Relaxed surfaces of MnIr3 (P63/mmc)

Miller indices refer to the conventional cell with roughly a = 5.5 Å, c = 4.3 Å. A slab's termination, or an adsorbate's site, needn't be the most stable one. Unless it was free, the lattice is the bulk crystal's, which may come from another functional.

A (0001) slab (48 Ir and 16 Mn atoms), relaxed in RPBE:
64
Lattice="9.478 0 0 0 10.9548 0 0 0 20.8498" pbc="T T F"
Mn 3.15 0 7.167
Ir 7.878 0.004 7.194
Ir 5.537 1.349 7.192
Ir 0.798 1.39 7.192
Ir 3.139 2.734 7.194
Mn 7.889 2.739 7.167
Ir 0.805 4.1 7.197
Ir 5.544 4.116 7.197
Mn 3.15 5.477 7.167
Ir 7.878 5.482 7.194
Ir 5.537 6.826 7.192
Ir 0.798 6.867 7.192
Ir 3.139 8.212 7.194
Mn 7.889 8.216 7.167
Ir 0.805 9.577 7.197
Ir 5.544 9.594 7.197
Ir 1.588 0.003 9.348
Ir 3.94 1.358 9.348
Ir 8.679 1.381 9.348
Mn 1.58 2.741 9.347
Ir 6.327 2.736 9.348
Ir 3.948 4.125 9.348
Ir 8.687 4.091 9.348
Ir 1.588 5.48 9.348
Mn 6.319 5.475 9.347
Ir 3.94 6.835 9.348
Ir 8.679 6.858 9.348
Mn 1.58 8.218 9.347
Ir 6.327 8.213 9.348
Ir 3.948 9.603 9.348
Ir 8.687 9.568 9.348
Mn 6.319 10.953 9.347
Ir 7.89 0.003 11.502
Ir 0.799 1.381 11.502
Ir 5.538 1.358 11.502
Ir 3.151 2.736 11.502
Mn 7.898 2.741 11.503
Ir 0.791 4.091 11.502
Ir 5.53 4.125 11.502
Mn 3.159 5.475 11.503
Ir 7.89 5.48 11.502
Ir 5.538 6.835 11.502
Ir 0.799 6.858 11.502
Ir 3.151 8.213 11.502
Mn 7.898 8.218 11.503
Ir 0.791 9.568 11.502
Ir 5.53 9.603 11.502
Mn 3.159 10.953 11.503
Ir 1.6 0.004 13.656
Mn 6.328 0 13.683
Ir 3.941 1.349 13.658
Ir 8.68 1.39 13.658
Mn 1.589 2.739 13.683
Ir 6.339 2.734 13.656
Ir 3.934 4.116 13.652
Ir 8.673 4.1 13.652
Ir 1.6 5.482 13.656
Mn 6.328 5.477 13.683
Ir 3.941 6.826 13.658
Ir 8.68 6.867 13.658
Mn 1.589 8.216 13.683
Ir 6.339 8.212 13.656
Ir 3.934 9.594 13.652
Ir 8.673 9.577 13.652

A (0001) slab with O added as an adsorbate (48 Ir, 16 Mn and 1 O atoms), relaxed in RPBE with the first 32 atoms held:
65
Lattice="9.478 0 0 0 10.9548 0 0 0 20.8498" pbc="T T F"
Mn 3.15 0 5.917
Ir 7.878 0.004 5.944
Ir 5.537 1.349 5.942
Ir 0.798 1.39 5.942
Ir 3.139 2.734 5.944
Mn 7.889 2.739 5.917
Ir 0.805 4.1 5.947
Ir 5.544 4.116 5.947
Mn 3.15 5.477 5.917
Ir 7.878 5.482 5.944
Ir 5.537 6.826 5.942
Ir 0.798 6.867 5.942
Ir 3.139 8.212 5.944
Mn 7.889 8.216 5.917
Ir 0.805 9.577 5.947
Ir 5.544 9.594 5.947
Ir 1.588 0.003 8.098
Ir 3.94 1.358 8.098
Ir 8.679 1.381 8.098
Mn 1.58 2.741 8.097
Ir 6.327 2.736 8.098
Ir 3.948 4.125 8.098
Ir 8.687 4.091 8.098
Ir 1.588 5.48 8.098
Mn 6.319 5.475 8.097
Ir 3.94 6.835 8.098
Ir 8.679 6.858 8.098
Mn 1.58 8.218 8.097
Ir 6.327 8.213 8.098
Ir 3.948 9.603 8.098
Ir 8.687 9.568 8.098
Mn 6.319 10.953 8.097
Mn 3.153 0.001 10.249
Ir 7.886 0 10.245
Ir 5.532 1.352 10.244
Mn 7.903 2.736 10.249
Ir 7.886 5.477 10.243
Mn 7.897 8.215 10.243
Ir 0.791 9.562 10.248
Ir 5.527 9.598 10.249
Ir 0.802 1.383 10.274
Ir 3.154 2.744 10.271
Ir 0.797 4.096 10.264
Ir 5.52 4.13 10.26
Mn 3.154 5.471 10.259
Ir 5.533 6.831 10.251
Ir 0.806 6.852 10.264
Ir 3.144 8.205 10.25
Ir 3.958 1.268 12.396
Ir 8.67 1.374 12.411
Ir 6.319 2.723 12.397
Ir 8.601 4.081 12.388
Mn 6.308 5.465 12.418
Ir 3.962 6.844 12.401
Ir 8.681 6.862 12.398
Mn 1.577 8.188 12.415
Ir 6.338 8.201 12.404
Ir 3.917 9.568 12.406
Ir 8.656 9.573 12.391
Ir 1.593 10.932 12.411
Mn 6.327 10.933 12.426
Mn 1.553 2.691 12.544
Ir 4.018 4.081 12.492
Ir 1.529 5.531 12.497
O 2.346 4.063 13.664

A (0001) slab with O added as an adsorbate (48 Ir, 16 Mn and 1 O atoms, net moment 0.2 μB), relaxed in RPBE with the first 32 atoms held:
65
Lattice="9.478 0 0 0 10.9548 0 0 0 20.8498" pbc="T T F"
Mn 3.15 0 5.917
Ir 7.878 0.004 5.944
Ir 5.537 1.349 5.942
Ir 0.798 1.39 5.942
Ir 3.139 2.734 5.944
Mn 7.889 2.739 5.917
Ir 0.805 4.1 5.947
Ir 5.544 4.116 5.947
Mn 3.15 5.477 5.917
Ir 7.878 5.482 5.944
Ir 5.537 6.826 5.942
Ir 0.798 6.867 5.942
Ir 3.139 8.212 5.944
Mn 7.889 8.216 5.917
Ir 0.805 9.577 5.947
Ir 5.544 9.594 5.947
Ir 1.588 0.003 8.098
Ir 3.94 1.358 8.098
Ir 8.679 1.381 8.098
Mn 1.58 2.741 8.097
Ir 6.327 2.736 8.098
Ir 3.948 4.125 8.098
Ir 8.687 4.091 8.098
Ir 1.588 5.48 8.098
Mn 6.319 5.475 8.097
Ir 3.94 6.835 8.098
Ir 8.679 6.858 8.098
Mn 1.58 8.218 8.097
Ir 6.327 8.213 8.098
Ir 3.948 9.603 8.098
Ir 8.687 9.568 8.098
Mn 6.319 10.953 8.097
Ir 7.886 0.006 10.247
Ir 3.153 2.74 10.236
Mn 7.893 2.738 10.241
Ir 7.887 5.474 10.248
Ir 5.545 6.839 10.243
Ir 0.798 6.858 10.244
Ir 3.147 8.212 10.249
Mn 7.894 8.214 10.248
Ir 0.787 9.564 10.242
Ir 5.536 9.598 10.247
Mn 3.163 0.011 10.256
Ir 5.519 1.349 10.277
Ir 0.801 1.384 10.264
Ir 0.795 4.086 10.267
Ir 5.503 4.137 10.278
Mn 3.159 5.465 10.255
Ir 8.684 1.381 12.413
Ir 6.394 2.732 12.389
Ir 8.68 4.096 12.404
Ir 1.574 5.527 12.389
Mn 6.323 5.481 12.438
Ir 3.95 6.808 12.389
Ir 8.674 6.872 12.402
Mn 1.601 8.211 12.434
Ir 6.338 8.206 12.4
Ir 3.944 9.615 12.387
Ir 8.663 9.574 12.396
Ir 1.572 10.892 12.385
Mn 6.321 10.951 12.436
Ir 3.971 1.305 12.48
Mn 1.549 2.723 12.484
Ir 3.985 4.167 12.485
O 3.076 2.737 13.643

A (0001) slab with CO added as an adsorbate (1 C, 48 Ir, 16 Mn and 1 O atoms, net moment 0.6 μB), relaxed in RPBE with the first 32 atoms held:
66
Lattice="9.478 0 0 0 10.9548 0 0 0 20.8498" pbc="T T F"
Mn 3.15 0 5.917
Ir 7.878 0.004 5.944
Ir 5.537 1.349 5.942
Ir 0.798 1.39 5.942
Ir 3.139 2.734 5.944
Mn 7.889 2.739 5.917
Ir 0.805 4.1 5.947
Ir 5.544 4.116 5.947
Mn 3.15 5.477 5.917
Ir 7.878 5.482 5.944
Ir 5.537 6.826 5.942
Ir 0.798 6.867 5.942
Ir 3.139 8.212 5.944
Mn 7.889 8.216 5.917
Ir 0.805 9.577 5.947
Ir 5.544 9.594 5.947
Ir 1.588 0.003 8.098
Ir 3.94 1.358 8.098
Ir 8.679 1.381 8.098
Mn 1.58 2.741 8.097
Ir 6.327 2.736 8.098
Ir 3.948 4.125 8.098
Ir 8.687 4.091 8.098
Ir 1.588 5.48 8.098
Mn 6.319 5.475 8.097
Ir 3.94 6.835 8.098
Ir 8.679 6.858 8.098
Mn 1.58 8.218 8.097
Ir 6.327 8.213 8.098
Ir 3.948 9.603 8.098
Ir 8.687 9.568 8.098
Mn 6.319 10.953 8.097
Ir 5.527 4.119 10.248
Ir 7.887 5.483 10.247
Ir 5.54 6.837 10.245
Ir 0.801 6.859 10.246
Mn 7.896 8.218 10.248
Mn 3.164 0.006 10.25
Ir 7.883 0.014 10.255
Ir 0.802 1.383 10.255
Ir 5.519 1.355 10.274
Ir 3.157 2.711 10.273
Mn 7.893 2.737 10.254
Ir 0.802 4.093 10.256
Mn 3.159 5.463 10.254
Ir 3.15 8.219 10.251
Ir 0.792 9.572 10.252
Ir 5.53 9.606 10.259
Mn 6.339 0.006 12.434
Ir 8.687 1.398 12.409
Mn 1.591 2.749 12.434
Ir 6.369 2.785 12.397
Ir 8.687 4.108 12.4
Ir 3.962 4.163 12.39
Ir 1.6 5.499 12.402
Mn 6.334 5.494 12.429
Ir 3.944 6.834 12.405
Ir 8.681 6.875 12.404
Mn 1.586 8.207 12.428
Ir 6.344 8.21 12.401
Ir 3.905 9.573 12.39
Ir 8.676 9.581 12.395
Ir 1.59 10.916 12.396
Ir 3.969 1.388 12.668
C 3.906 1.293 14.516
O 3.88 1.255 15.68

A (0001) slab with CO added as an adsorbate (1 C, 48 Ir, 16 Mn and 1 O atoms, net moment 0.5 μB), relaxed in RPBE with the first 32 atoms held:
66
Lattice="9.478 0 0 0 10.9548 0 0 0 20.8498" pbc="T T F"
Mn 3.15 0 5.917
Ir 7.878 0.004 5.944
Ir 5.537 1.349 5.942
Ir 0.798 1.39 5.942
Ir 3.139 2.734 5.944
Mn 7.889 2.739 5.917
Ir 0.805 4.1 5.947
Ir 5.544 4.116 5.947
Mn 3.15 5.477 5.917
Ir 7.878 5.482 5.944
Ir 5.537 6.826 5.942
Ir 0.798 6.867 5.942
Ir 3.139 8.212 5.944
Mn 7.889 8.216 5.917
Ir 0.805 9.577 5.947
Ir 5.544 9.594 5.947
Ir 1.588 0.003 8.098
Ir 3.94 1.358 8.098
Ir 8.679 1.381 8.098
Mn 1.58 2.741 8.097
Ir 6.327 2.736 8.098
Ir 3.948 4.125 8.098
Ir 8.687 4.091 8.098
Ir 1.588 5.48 8.098
Mn 6.319 5.475 8.097
Ir 3.94 6.835 8.098
Ir 8.679 6.858 8.098
Mn 1.58 8.218 8.097
Ir 6.327 8.213 8.098
Ir 3.948 9.603 8.098
Ir 8.687 9.568 8.098
Mn 6.319 10.953 8.097
Ir 7.892 0.006 10.249
Mn 7.9 2.738 10.247
Ir 5.53 4.127 10.249
Mn 3.158 5.475 10.248
Ir 7.886 5.482 10.248
Ir 5.539 6.834 10.245
Ir 0.799 6.854 10.25
Mn 7.903 8.219 10.249
Mn 3.164 0.001 10.271
Ir 0.802 1.376 10.257
Ir 5.533 1.363 10.253
Ir 3.155 2.73 10.256
Ir 0.789 4.094 10.252
Ir 3.155 8.217 10.258
Ir 0.79 9.574 10.256
Ir 5.524 9.599 10.261
Mn 6.357 0 12.424
Ir 8.682 1.402 12.408
Ir 6.34 2.742 12.402
Mn 1.572 2.77 12.431
Ir 3.937 4.121 12.398
Ir 8.671 4.107 12.398
Ir 1.604 5.48 12.407
Mn 6.326 5.48 12.432
Ir 3.944 6.818 12.402
Ir 8.675 6.861 12.407
Mn 1.569 8.184 12.419
Ir 6.339 8.208 12.401
Ir 8.678 9.573 12.398
Ir 1.543 0.001 12.487
Ir 3.976 1.394 12.491
Ir 3.961 9.554 12.479
C 3.16 0.01 13.853
O 3.158 10.949 15.06
